Relaxed structures: Fm-3m PbSe(110) on R-3m RbDyS2(10-14)

4 cells of PbSe(110) on 3 of RbDyS2(10-14), with [1-10] along [20-2-1]; the film is strained by +2.7% and −1.4% in the plane and −1.6% along its normal. The learned potential PET-MAD placed the film on the substrate, for up to three pairs of terminations. DFT then relaxed up to 6 Å on each side of the interface, with the rest of the substrate held and the rest of the film rigid, and the same atoms of each slab alone.

The strained slab of Fm-3m PbSe(110) alone (44 Pb and 44 Se atoms), relaxed in r2SCAN+rVV10:
88
Lattice="0 8.926 0 -12.1239 0 0 0 0 34.56" pbc="T T F"
Pb -9.809 3.578 6.725
Se -6.57 3.578 6.666
Pb -3.747 3.578 6.725
Se -0.507 3.578 6.666
Pb -9.5 8.041 6.726
Se -6.676 8.041 6.667
Pb -3.438 8.041 6.726
Se -0.614 8.041 6.667
Se -9.654 1.346 8.612
Pb -6.623 1.347 8.581
Se -3.592 1.346 8.612
Pb -0.561 1.347 8.581
Se -9.654 5.809 8.612
Pb -6.623 5.809 8.581
Se -3.592 5.809 8.612
Pb -0.561 5.809 8.581
Se -6.654 3.577 10.929
Se -0.592 3.577 10.929
Se -6.595 8.04 10.929
Se -0.533 8.04 10.929
Pb -9.611 3.577 10.958
Pb -3.549 3.577 10.958
Pb -9.699 8.04 10.958
Pb -3.637 8.04 10.957
Se -9.656 1.345 13
Pb -6.625 1.345 13
Se -3.594 1.345 13
Pb -0.563 1.345 13
Se -9.656 5.808 13
Pb -6.625 5.808 13
Se -3.594 5.808 13
Pb -0.563 5.808 13
Pb -9.656 3.577 15.139
Se -6.625 3.577 15.139
Pb -3.594 3.577 15.139
Se -0.563 3.577 15.139
Pb -9.656 8.04 15.139
Se -6.625 8.04 15.139
Pb -3.594 8.04 15.139
Se -0.563 8.04 15.139
Se -9.656 1.345 17.278
Pb -6.625 1.345 17.278
Se -3.594 1.345 17.278
Pb -0.563 1.345 17.278
Se -9.656 5.808 17.278
Pb -6.625 5.808 17.278
Se -3.594 5.808 17.278
Pb -0.563 5.808 17.278
Pb -9.656 3.577 19.417
Se -6.625 3.577 19.417
Pb -3.594 3.577 19.417
Se -0.563 3.577 19.417
Pb -9.656 8.04 19.417
Se -6.625 8.04 19.417
Pb -3.594 8.04 19.417
Se -0.563 8.04 19.417
Se -9.656 1.345 21.555
Pb -6.625 1.345 21.555
Se -3.594 1.345 21.555
Pb -0.563 1.345 21.555
Se -9.656 5.808 21.555
Pb -6.625 5.808 21.555
Se -3.594 5.808 21.555
Pb -0.563 5.808 21.555
Pb -9.663 3.579 23.594
Se -6.616 3.578 23.6
Pb -3.601 3.579 23.594
Se -0.554 3.578 23.6
Pb -9.663 8.042 23.594
Se -6.616 8.041 23.6
Pb -3.601 8.042 23.594
Se -0.554 8.041 23.6
Se -9.659 1.349 25.946
Se -3.597 1.349 25.946
Se -9.659 5.812 25.946
Se -3.597 5.812 25.946
Pb -6.627 1.347 25.988
Pb -0.565 1.347 25.988
Pb -6.627 5.81 25.988
Pb -0.565 5.81 25.988
Pb -9.659 3.584 27.823
Pb -3.597 3.584 27.823
Pb -9.659 8.047 27.823
Pb -3.597 8.047 27.823
Se -6.626 3.581 27.881
Se -0.564 3.581 27.881
Se -6.626 8.044 27.881
Se -0.564 8.044 27.881
